Relaxed structures from a DFT study of interstitial F in amorphous In-Ga-Zn oxide (In:Ga:Zn = 2:2:1)

They can include metastable forms and reference structures, such as a clean host or a free molecule. Learned potentials proposed many of the starting structures, and made any amorphous part.

A periodic cell (FGa28In28O98Zn14, charge -1), relaxed in r2SCAN:
169
Lattice="13.0333 0 0 0 13.0333 0 0 0 13.0333" pbc="T T T"
O 11.368 2.484 0.15
O 0.609 0.276 0.244
Zn 0.632 2.284 0.156
O 1.795 6.346 0.22
In 7.159 2.644 0.295
O 8.084 11.301 0.265
Ga 4.595 0.14 0.398
O 10.455 5.475 0.432
In 11.782 12.25 0.515
O 5.42 9.766 0.553
O 6.447 0.787 0.827
O 2.056 3.529 0.762
Zn 3.443 10.363 0.765
Zn 12.846 9.268 1.126
O 3.337 1.217 1.319
In 8.527 5.813 1.378
Ga 6.771 10.822 1.48
Ga 3.058 6.226 1.577
O 11.908 7.615 1.632
O 4.216 4.778 1.722
In 5.698 8.013 1.787
O 10.637 0.353 1.946
Ga 3.406 3.029 1.948
O 7.507 3.899 1.913
O 3.682 7.874 1.93
O 12.694 10.95 1.903
Ga 11.378 2.08 1.991
O 5.286 11.95 1.956
In 1.593 0.31 2.243
O 0.171 2.043 2.282
O 7.398 9.198 2.264
O 2.559 11.276 2.262
O 6.639 6.284 2.401
Ga 5.813 4.582 2.702
O 5.218 2.557 2.831
O 12.647 5.051 2.817
O 1.07 8.777 2.831
O 10.3 3.28 2.851
Ga 0.239 6.887 2.948
In 6.271 0.595 2.967
O 9.648 6.276 3.034
O 8.059 11.604 3.039
O 1.986 6.184 3.09
Ga 10.919 4.964 3.328
Zn 10.672 7.895 3.336
Ga 1.005 10.66 3.252
Ga 9.398 12.868 3.252
O 8.188 1.208 3.409
Zn 8.472 3.055 3.454
O 2.605 3.265 3.679
Zn 2.857 8.422 3.688
Zn 0.504 3.49 3.824
O 4.767 9.388 3.763
Ga 8.242 9.896 3.772
O 10.043 9.585 3.882
In 4.037 11.39 3.873
O 0.596 12.421 3.867
F 3.157 0.445 3.951
O 12.25 7.414 4.433
Zn 4.063 2.242 4.506
O 5.164 4.771 4.454
O 5.635 12.526 4.61
In 2.95 5.207 4.691
O 2.247 10.391 4.787
O 10.468 12.58 4.755
Zn 12.382 0.353 4.863
O 12.455 2.273 4.965
O 7.959 3.954 5.084
Zn 11.016 10.643 5.137
O 10.85 4.956 5.2
O 3.454 7.254 5.243
In 5.599 8.204 5.202
O 7.382 9.437 5.322
O 0.816 4.857 5.471
Ga 6.488 4.882 5.733
O 6.699 6.678 6.035
O 4.986 2.02 6.106
Ga 9.461 4.245 6.098
In 12.329 6.224 6.089
O 12.632 10.222 6.222
In 5.901 0.201 6.532
Ga 1.438 10.596 6.453
O 3.13 4.511 6.643
Ga 12.016 2.414 6.721
O 7.894 0.775 6.777
O 9.832 10.87 6.886
In 9.816 12.982 6.873
O 11.845 0.534 6.979
O 4.247 12.041 7.069
O 10.256 2.909 7.16
O 10.107 8.228 7.198
O 5.074 8.47 7.206
In 8.283 9.382 7.195
Ga 1.377 4.59 7.288
In 2.918 7.581 7.263
O 1.39 12.18 7.402
O 5.976 4.57 7.514
O 8.817 5.21 7.507
O 1.05 6.539 7.58
O 2.511 9.58 7.602
In 4.158 3.076 7.665
O 0.098 3.288 7.863
In 11.421 9.752 7.888
O 11.489 5.927 8.013
In 6.102 6.793 8.133
In 4.627 10.269 8.077
Ga 2.912 12.948 8.054
O 2.684 1.705 8.213
Ga 9.672 6.729 8.187
O 6.847 10.521 8.274
Zn 12.868 12.724 8.48
Ga 7.808 1.204 8.627
O 6.034 0.701 8.737
O 7.944 7.716 8.661
O 4.065 6.63 8.778
O 9.403 0.406 8.965
In 9.814 3.951 9.009
O 2.024 4.391 9.098
Ga 6.522 4.072 9.241
O 7.942 2.951 9.256
O 11.763 11.309 9.274
O 12.195 8.627 9.439
In 12.833 6.687 9.491
In 1.15 2.554 9.649
O 4.927 3.273 9.568
O 3.539 12.386 9.748
Ga 2.989 5.716 9.895
O 9.702 5.912 9.921
O 0.355 0.711 9.995
O 4.647 9.799 10.079
Ga 7.303 10.452 10.054
Zn 10.22 12.164 10.132
O 6.49 5.707 10.156
Ga 5.234 12.981 10.238
O 9.136 10.552 10.306
O 1.722 6.982 10.428
O 10.68 3.053 10.637
Zn 3.057 10.561 10.838
In 8.347 7.088 10.919
In 12.518 10.05 10.917
O 1.248 11.05 10.937
O 6.608 11.942 10.913
O 7.224 8.912 11.213
O 2.327 1.945 11.364
In 4.142 2.838 11.413
O 3.399 4.867 11.478
O 12.162 6.244 11.474
In 1.762 12.978 11.465
O 5.087 1.011 11.737
O 0.418 3.74 11.651
Ga 10.284 1.689 11.834
In 5.167 8.747 11.76
O 10.757 12.997 11.808
Ga 5.981 5.533 12.032
In 11.474 4.368 12.05
Ga 1.726 7.808 12.086
O 8.472 1.611 12.157
O 3.049 9.059 12.283
In 9.258 9.946 12.314
Zn 7.591 12.899 12.342
O 5.75 3.765 12.394
Ga 1.795 4.688 12.419
O 9.749 7.964 12.359
O 0.103 8.578 12.383
O 7.742 5.833 12.513
O 11.26 10.471 12.562
O 3.476 11.952 12.555
O 5.144 6.955 12.748
Ga 11.317 7.105 12.924

A periodic cell (FGa28In28O98Zn14, charge -1), relaxed in HSE06:
169
Lattice="13.0333 0 0 0 13.0333 0 0 0 13.0333" pbc="T T T"
O 0.604 0.295 0.247
Zn 0.599 2.31 0.19
O 11.351 2.506 0.164
O 1.842 6.34 0.211
In 7.127 2.614 0.273
O 8.073 11.256 0.281
Ga 4.585 0.151 0.401
O 10.459 5.474 0.394
O 5.427 9.731 0.545
In 11.793 12.251 0.52
O 6.428 0.773 0.829
O 2.06 3.523 0.767
Zn 3.477 10.39 0.777
Zn 12.885 9.244 1.13
O 3.33 1.21 1.34
In 8.552 5.737 1.354
Ga 6.752 10.789 1.495
Ga 3.066 6.201 1.597
O 11.92 7.601 1.617
O 4.225 4.75 1.704
In 5.758 7.92 1.669
O 7.513 3.844 1.887
O 12.707 10.936 1.879
O 10.641 0.343 1.954
Ga 11.364 2.077 1.996
Ga 3.4 3.021 1.958
O 3.781 7.792 2.008
O 5.287 11.933 1.954
In 1.58 0.314 2.236
O 0.154 2.045 2.284
O 6.677 6.221 2.337
O 7.337 9.177 2.311
O 2.561 11.293 2.271
Ga 5.819 4.55 2.682
O 5.219 2.535 2.833
O 12.64 5.048 2.832
O 1.094 8.775 2.825
O 10.298 3.272 2.872
In 6.269 0.575 2.96
O 9.659 6.253 2.999
Ga 0.241 6.877 2.951
O 8.067 11.578 3.046
O 1.98 6.168 3.089
Ga 1.004 10.672 3.242
Ga 10.92 4.953 3.347
Zn 10.674 7.876 3.324
Ga 9.396 12.849 3.255
O 8.179 1.181 3.401
Zn 8.464 3.028 3.461
O 2.613 3.279 3.685
Zn 2.877 8.431 3.691
Zn 0.509 3.491 3.836
Ga 8.229 9.878 3.786
O 0.556 12.438 3.822
O 4.686 9.448 3.863
O 10.023 9.553 3.895
In 3.998 11.42 3.907
F 3.113 0.461 3.981
O 5.175 4.767 4.428
O 12.255 7.408 4.429
Zn 4.07 2.236 4.507
O 5.595 12.567 4.61
In 2.957 5.214 4.693
O 2.19 10.441 4.795
O 10.461 12.57 4.761
Zn 12.368 0.366 4.859
O 12.455 2.283 4.985
O 7.969 3.964 5.084
O 10.843 4.979 5.21
In 5.582 8.241 5.21
Zn 10.986 10.624 5.155
O 3.44 7.241 5.26
O 7.376 9.443 5.342
O 0.817 4.873 5.48
Ga 6.49 4.899 5.708
O 6.668 6.695 6.005
O 4.986 2.021 6.119
Ga 9.464 4.256 6.106
In 12.341 6.226 6.083
O 12.609 10.222 6.251
In 5.896 0.21 6.534
Ga 1.413 10.593 6.468
O 3.123 4.486 6.621
Ga 12.016 2.42 6.738
O 7.892 0.753 6.775
O 9.818 10.875 6.901
In 9.812 12.969 6.878
O 11.826 0.547 6.987
O 4.265 12.038 7.094
O 10.27 2.948 7.183
O 10.085 8.267 7.24
O 5.071 8.474 7.212
In 8.268 9.39 7.208
Ga 1.383 4.596 7.287
In 2.917 7.585 7.264
O 1.393 12.17 7.426
O 5.979 4.594 7.489
O 8.822 5.221 7.507
O 1.068 6.533 7.595
O 2.514 9.575 7.584
In 4.142 3.074 7.653
O 0.111 3.294 7.864
In 11.408 9.77 7.912
O 11.503 5.995 7.997
In 6.096 6.794 8.109
In 4.626 10.261 8.082
Ga 2.918 12.936 8.065
O 2.69 1.692 8.195
Ga 9.669 6.74 8.179
O 6.844 10.507 8.296
Zn 12.865 12.732 8.485
Ga 7.811 1.199 8.618
O 7.924 7.708 8.647
O 6.052 0.677 8.745
O 4.064 6.626 8.764
O 9.4 0.401 8.955
In 9.785 3.96 9.023
O 2.057 4.372 9.082
O 7.933 2.951 9.228
Ga 6.521 4.077 9.201
O 11.762 11.318 9.287
O 12.233 8.662 9.438
O 4.942 3.256 9.531
In 12.836 6.723 9.484
In 1.181 2.547 9.623
O 3.542 12.404 9.761
Ga 2.985 5.716 9.881
O 9.695 5.925 9.904
O 0.363 0.733 9.992
O 6.497 5.694 10.133
O 4.609 9.799 10.073
Ga 7.305 10.459 10.069
Zn 10.231 12.187 10.148
Ga 5.237 12.985 10.246
O 9.127 10.584 10.336
O 1.722 6.97 10.432
O 10.635 3.077 10.661
In 8.356 7.105 10.907
In 12.543 10.064 10.922
Zn 3.058 10.598 10.875
O 6.588 11.931 10.934
O 1.246 11.087 10.966
O 7.211 8.904 11.188
O 2.352 1.958 11.334
In 4.162 2.846 11.372
O 3.404 4.856 11.455
O 12.153 6.253 11.451
In 1.748 13.012 11.471
O 5.085 1.024 11.74
O 0.424 3.746 11.672
In 5.161 8.761 11.733
O 10.767 13.023 11.827
Ga 10.27 1.705 11.86
In 11.492 4.375 12.033
Ga 6.017 5.529 11.996
Ga 1.743 7.804 12.085
O 8.463 1.586 12.176
O 9.765 7.986 12.329
O 3.059 9.059 12.3
In 9.287 9.961 12.316
O 5.768 3.766 12.36
Ga 1.821 4.675 12.42
O 0.127 8.585 12.373
Zn 7.586 12.866 12.367
O 7.759 5.86 12.497
O 11.274 10.496 12.54
O 3.474 11.968 12.561
O 5.179 6.96 12.697
Ga 11.313 7.105 12.909
